Relaxed structures: I4/mmm TiAl3(112) on Im-3m Na(110)

4 cells of TiAl3(112) on 9 of Na(110), with [11-1] along [1-12]; the film is strained by +1.4% and +0.7% in the plane and −0.1% along its normal. The learned potential PET-MAD placed the film on the substrate, for up to three pairs of terminations. DFT then relaxed up to 6 Å on each side of the interface, with the rest of the substrate held and the rest of the film rigid, and the same atoms of each slab alone.

The strained slab of I4/mmm TiAl3(112) alone (72 Al and 24 Ti atoms), relaxed in r2SCAN+rVV10:
96
Lattice="0 10.2471 0 -10.8687 0 0 0 0 25.6" pbc="T T F"
Al -8.608 3.901 7.019
Al -3.174 3.902 7.019
Al -8.608 9.026 7.019
Al -3.174 9.025 7.019
Al -10.019 1.182 7.108
Al -7.199 1.184 7.107
Al -4.584 1.182 7.108
Al -1.765 1.183 7.108
Al -10.019 6.305 7.108
Al -7.199 6.307 7.108
Al -4.585 6.305 7.108
Al -1.765 6.307 7.108
Ti -5.892 3.698 7.196
Ti -0.457 3.698 7.196
Ti -5.891 8.822 7.196
Ti -0.457 8.822 7.196
Ti -8.61 2.275 9.325
Ti -3.175 2.275 9.324
Ti -8.61 7.399 9.324
Ti -3.175 7.399 9.324
Al -5.892 2.241 9.42
Al -0.458 2.241 9.42
Al -9.975 4.824 9.382
Al -7.244 4.824 9.382
Al -4.541 4.824 9.382
Al -1.81 4.824 9.382
Al -5.892 7.365 9.42
Al -0.458 7.365 9.42
Al -9.976 9.948 9.382
Al -7.244 9.948 9.382
Al -4.541 9.947 9.382
Al -1.81 9.948 9.382
Al -8.613 0.797 11.66
Ti -5.893 0.795 11.661
Al -3.179 0.797 11.66
Ti -0.459 0.795 11.661
Al -9.961 3.359 11.663
Al -7.254 3.357 11.662
Al -4.527 3.359 11.663
Al -1.819 3.357 11.662
Al -8.613 5.921 11.66
Ti -5.893 5.918 11.661
Al -3.179 5.921 11.66
Ti -0.459 5.918 11.661
Al -9.961 8.482 11.663
Al -7.254 8.48 11.662
Al -4.527 8.482 11.663
Al -1.819 8.48 11.662
Al -9.971 1.897 13.94
Al -7.244 1.899 13.941
Al -4.537 1.897 13.94
Al -1.81 1.899 13.941
Ti -8.61 4.458 13.939
Al -5.896 4.461 13.938
Ti -3.176 4.458 13.939
Al -0.462 4.461 13.938
Al -9.971 7.02 13.94
Al -7.244 7.022 13.941
Al -4.537 7.02 13.94
Al -1.81 7.022 13.941
Ti -8.61 9.582 13.939
Al -5.896 9.584 13.938
Ti -3.176 9.582 13.939
Al -0.462 9.584 13.938
Al -9.96 0.43 16.212
Al -7.255 0.43 16.214
Al -4.526 0.43 16.212
Al -1.821 0.43 16.214
Al -8.607 3.01 16.172
Al -3.173 3.01 16.172
Al -9.96 5.554 16.212
Al -7.255 5.553 16.214
Al -4.526 5.554 16.212
Al -1.821 5.553 16.214
Al -8.607 8.134 16.172
Al -3.173 8.134 16.172
Ti -5.889 2.982 16.252
Ti -0.455 2.982 16.252
Ti -5.889 8.106 16.252
Ti -0.455 8.106 16.252
Ti -8.607 1.557 18.422
Ti -3.173 1.557 18.422
Ti -8.607 6.681 18.422
Ti -3.173 6.681 18.422
Al -5.887 1.336 18.523
Al -0.453 1.336 18.523
Al -9.925 4.05 18.474
Al -7.287 4.048 18.477
Al -4.491 4.05 18.474
Al -1.853 4.048 18.477
Al -5.887 6.459 18.523
Al -0.453 6.459 18.523
Al -9.925 9.173 18.474
Al -7.287 9.171 18.477
Al -4.491 9.173 18.474
Al -1.853 9.171 18.477
